Relaxed structures: I4/mmm TiGa3(101) on Pmmn Cu3Sn(100)

3 cells of TiGa3(101) on 2 of Cu3Sn(100), with [1-3-1] along [01-1]; the film is strained by +0.3% and −3.0% in the plane and +1.3% along its normal. The learned potential PET-MAD placed the film on the substrate, for up to three pairs of terminations. DFT then relaxed up to 6 Å on each side of the interface, with the rest of the substrate held and the rest of the film rigid, and the same atoms of each slab alone.

The interface (36 Cu, 36 Ga, 12 Sn and 12 Ti atoms), relaxed in r2SCAN+rVV10:
96
Lattice="4.7566 5.4595 0 -4.7566 5.4595 0 0 0 40.32" pbc="T T F"
Sn -0.765 2.734 7.392
Sn -0.765 8.193 7.392
Cu -3.13 4.05 7.729
Cu 1.627 4.05 7.729
Cu -0.935 5.463 7.73
Cu 3.821 5.463 7.73
Cu -3.128 6.873 7.728
Cu 1.628 6.873 7.728
Cu 0.868 2.732 9.798
Cu -1.602 4.039 9.782
Cu 3.155 4.039 9.782
Sn -3.977 5.462 9.792
Sn 0.779 5.462 9.792
Cu -1.603 6.882 9.783
Cu 3.153 6.882 9.783
Cu 0.868 8.192 9.798
Cu -3.118 4.073 11.914
Cu 1.639 4.073 11.914
Cu -0.958 5.459 11.898
Cu 3.798 5.459 11.898
Cu -3.116 6.846 11.914
Cu 1.64 6.846 11.914
Sn -0.75 2.73 11.954
Sn -0.75 8.189 11.954
Cu 3.106 4.135 14.05
Cu 0.976 2.724 14.065
Cu -1.652 4.127 14.081
Sn -4.021 5.461 14.081
Sn 0.723 5.461 14.063
Cu -1.652 6.795 14.082
Cu 3.106 6.785 14.05
Cu 0.976 8.196 14.064
Sn -0.73 2.721 16.194
Cu 1.647 4.031 16.162
Cu -0.999 5.462 16.247
Cu 3.865 5.461 16.238
Cu 1.647 6.892 16.163
Sn -0.728 8.203 16.195
Cu -3.124 4.116 16.268
Cu -3.124 6.808 16.267
Sn 0.727 5.462 18.232
Cu 3.006 4.189 18.274
Cu 3.011 6.735 18.275
Cu 0.916 2.717 18.404
Cu -1.601 3.877 18.425
Cu -1.602 7.056 18.426
Cu 0.922 8.206 18.409
Sn -3.9 5.463 18.606
Ga -0.747 2.103 20.224
Ga -0.745 8.842 20.225
Ga -0.904 5.472 20.309
Ti 1.967 5.476 20.85
Ti -2.877 3.705 20.936
Ti -2.877 7.239 20.932
Ga 4.65 5.474 21.803
Ga -0.005 3.703 21.957
Ga -0.005 7.244 21.958
Ga 2.693 3.644 22.678
Ga 2.694 7.303 22.681
Ga -2.115 5.474 22.769
Ga 0.699 1.81 23.612
Ga 0.699 9.138 23.612
Ga 0.732 5.473 23.672
Ti -1.308 3.65 24.484
Ti 3.432 5.473 24.468
Ti -1.308 7.297 24.483
Ga 1.45 3.635 25.378
Ga -3.327 5.475 25.386
Ga 1.45 7.314 25.378
Ga -0.538 1.833 26.24
Ga -0.538 5.472 26.24
Ga -0.538 9.112 26.24
Ga -2.544 3.657 27.115
Ga 2.213 5.476 27.115
Ga -2.544 7.296 27.115
Ti 0.208 3.654 27.985
Ti -4.549 5.474 27.985
Ti 0.208 7.294 27.985
Ga 2.968 3.656 28.847
Ga -1.788 5.476 28.847
Ga 2.968 7.296 28.847
Ga 0.975 1.834 29.726
Ga 0.975 5.474 29.726
Ga 0.975 9.113 29.726
Ga -1.011 3.658 30.531
Ga 3.746 5.478 30.531
Ga -1.011 7.297 30.531
Ti 1.752 3.655 31.486
Ti -3.005 5.475 31.486
Ti 1.752 7.295 31.486
Ga -0.066 1.839 32.4
Ga -0.066 5.478 32.4
Ga -0.066 9.118 32.4
Ga -1.713 3.658 33.058
Ga 3.044 5.478 33.058
Ga -1.713 7.298 33.058

The strained slab of I4/mmm TiGa3(101) alone (36 Ga and 12 Ti atoms), relaxed in r2SCAN+rVV10:
48
Lattice="4.7566 5.4595 0 -4.7566 5.4595 0 0 0 25.92" pbc="T T F"
Ga -0.938 1.838 6.458
Ga -0.938 5.477 6.458
Ga -0.938 9.117 6.459
Ti -2.748 3.657 7.351
Ti 2.008 5.477 7.351
Ti -2.748 7.297 7.351
Ga 0.038 3.658 8.027
Ga -4.719 5.477 8.027
Ga 0.038 7.297 8.027
Ga 2.864 3.657 9.053
Ga -1.892 5.477 9.053
Ga 2.864 7.297 9.053
Ga 0.762 1.838 9.924
Ga 0.762 5.478 9.924
Ga 0.762 9.117 9.924
Ti -1.268 3.657 10.848
Ti 3.488 5.477 10.848
Ti -1.268 7.297 10.848
Ga 1.456 3.658 11.689
Ga -3.301 5.478 11.689
Ga 1.456 7.298 11.689
Ga -0.513 1.836 12.587
Ga -0.513 5.476 12.587
Ga -0.513 9.116 12.587
Ga -2.519 3.66 13.462
Ga 2.238 5.48 13.462
Ga -2.518 7.3 13.462
Ti 0.233 3.658 14.332
Ti -4.523 5.478 14.332
Ti 0.233 7.298 14.332
Ga 2.994 3.66 15.193
Ga -1.763 5.48 15.193
Ga 2.994 7.3 15.193
Ga 1 1.838 16.073
Ga 1 5.477 16.073
Ga 1 9.117 16.073
Ga -0.985 3.662 16.878
Ga 3.772 5.481 16.878
Ga -0.985 7.301 16.878
Ti 1.778 3.658 17.832
Ti -2.979 5.478 17.832
Ti 1.778 7.298 17.832
Ga -0.04 1.842 18.746
Ga -0.04 5.482 18.746
Ga -0.04 9.121 18.746
Ga -1.687 3.662 19.405
Ga 3.07 5.481 19.405
Ga -1.687 7.301 19.405

The interface (36 Cu, 36 Ga, 12 Sn and 12 Ti atoms), relaxed in r2SCAN+rVV10:
96
Lattice="4.7566 5.4595 0 -4.7566 5.4595 0 0 0 40.32" pbc="T T F"
Sn -0.765 2.734 7.325
Sn -0.765 8.193 7.325
Cu -3.13 4.05 7.662
Cu 1.627 4.05 7.662
Cu -0.935 5.463 7.663
Cu 3.821 5.463 7.663
Cu -3.128 6.873 7.661
Cu 1.628 6.873 7.661
Cu 0.868 2.732 9.732
Cu -1.602 4.039 9.715
Cu 3.155 4.039 9.715
Sn -3.977 5.462 9.725
Sn 0.779 5.462 9.725
Cu -1.603 6.882 9.716
Cu 3.153 6.882 9.716
Cu 0.868 8.192 9.732
Cu -3.118 4.073 11.847
Cu 1.639 4.073 11.847
Cu -0.958 5.459 11.832
Cu 3.798 5.459 11.832
Cu -3.116 6.846 11.847
Cu 1.64 6.846 11.847
Sn -0.75 2.73 11.887
Sn -0.75 8.189 11.887
Cu 0.987 2.739 13.989
Cu -1.643 4.124 13.968
Cu 3.105 4.122 14.022
Sn -4.048 5.461 14.002
Sn 0.77 5.46 14.024
Cu -1.643 6.796 13.968
Cu 3.105 6.8 14.024
Cu 0.986 8.181 13.989
Sn -0.692 2.718 16.112
Cu -3.128 4.101 16.098
Cu -0.93 5.461 16.056
Cu -3.127 6.821 16.099
Sn -0.693 8.204 16.111
Cu 3.771 5.461 16.238
Cu 1.696 4.012 16.255
Cu 1.697 6.911 16.255
Cu -1.673 4.196 18.067
Cu -1.672 6.728 18.068
Cu 0.94 2.646 18.395
Sn -4.068 5.462 18.425
Sn 0.898 5.463 18.397
Cu 0.939 8.278 18.393
Cu 3.23 3.75 18.545
Cu 3.231 7.178 18.547
Ga -0.719 3.566 20.127
Ga -0.719 7.367 20.127
Ga 3.28 5.465 20.363
Ga 1.894 3.431 20.781
Ga 1.895 7.5 20.783
Ga -2.533 5.467 20.871
Ti 0.099 1.716 21.778
Ti 0.123 5.466 21.798
Ti 0.1 9.215 21.779
Ga -1.907 3.608 22.652
Ga -1.907 7.325 22.652
Ga 2.757 5.467 22.792
Ga 0.801 3.615 23.536
Ga 0.8 7.317 23.537
Ga -3.893 5.466 23.562
Ga -1.149 1.832 24.408
Ga -1.154 5.467 24.388
Ga -1.149 9.102 24.408
Ti 1.589 1.825 25.277
Ti -3.168 3.647 25.277
Ti 1.569 5.466 25.264
Ga -0.424 3.648 26.168
Ga 4.333 5.468 26.168
Ga -0.424 7.288 26.168
Ga 2.322 3.644 27.043
Ga -2.435 5.464 27.043
Ga 2.322 7.284 27.043
Ga 0.316 1.829 27.918
Ga 0.316 5.468 27.918
Ga 0.316 9.108 27.918
Ti -1.676 3.646 28.759
Ti 3.08 5.466 28.759
Ti -1.676 7.286 28.759
Ga 1.066 3.648 29.676
Ga -3.691 5.468 29.676
Ga 1.066 7.287 29.676
Ga -1.016 1.827 30.532
Ga -1.016 5.467 30.532
Ga -1.016 9.106 30.532
Ga -2.99 3.647 31.497
Ga 1.767 5.467 31.497
Ga -2.99 7.287 31.497
Ti -0.17 3.647 32.234
Ti 4.587 5.467 32.234
Ti -0.17 7.287 32.234
Ga 2.709 3.648 33.113
Ga -2.048 5.468 33.113
Ga 2.709 7.287 33.113

The strained slab of I4/mmm TiGa3(101) alone (36 Ga and 12 Ti atoms), relaxed in r2SCAN+rVV10:
48
Lattice="4.7566 5.4595 0 -4.7566 5.4595 0 0 0 25.92" pbc="T T F"
Ga -1.206 3.649 6.446
Ga 3.565 5.468 6.442
Ga -1.208 7.287 6.446
Ga 1.941 3.654 7.118
Ga -2.822 5.467 7.119
Ga 1.942 7.283 7.118
Ti 0.132 1.832 8.04
Ti 0.129 5.468 8.041
Ti 0.132 9.104 8.04
Ga -1.871 3.649 8.999
Ga 2.889 5.468 8.997
Ga -1.871 7.288 9
Ga 0.883 3.649 9.807
Ga -3.874 5.468 9.806
Ga 0.884 7.287 9.807
Ga -1.076 1.829 10.691
Ga -1.076 5.468 10.691
Ga -1.076 9.108 10.691
Ti -3.098 3.647 11.568
Ti 1.659 5.467 11.568
Ti -3.098 7.288 11.568
Ga -0.342 3.65 12.457
Ga 4.414 5.469 12.457
Ga -0.342 7.289 12.457
Ga 2.403 3.646 13.331
Ga -2.353 5.466 13.331
Ga 2.403 7.286 13.331
Ga 0.397 1.83 14.206
Ga 0.397 5.47 14.206
Ga 0.397 9.11 14.206
Ti -1.595 3.648 15.047
Ti 3.162 5.468 15.047
Ti -1.595 7.288 15.047
Ga 1.147 3.649 15.965
Ga -3.609 5.469 15.965
Ga 1.147 7.289 15.965
Ga -0.935 1.829 16.82
Ga -0.935 5.468 16.82
Ga -0.935 9.108 16.82
Ga -2.909 3.649 17.785
Ga 1.848 5.469 17.785
Ga -2.909 7.289 17.785
Ti -0.089 3.649 18.523
Ti 4.668 5.468 18.523
Ti -0.089 7.288 18.523
Ga 2.79 3.649 19.401
Ga -1.966 5.469 19.401
Ga 2.79 7.289 19.401
